Relaxed crystal structures

Ba3BiBO3 (P63/mmc), relaxed in r2SCAN+rVV10:
{"group": "P6_3/mmc", "cell": {"a": 5.585, "c": 14.73}, "sites": [["Ba", "2b", 0, 0, 0.25], ["Ba", "4f", "1/3", "2/3", 0.6114], ["Bi", "2a", 0, 0, 0], ["B", "2c", "1/3", "2/3", 0.25], ["O", "6h", 0.4771, 0.9542, 0.25]]}
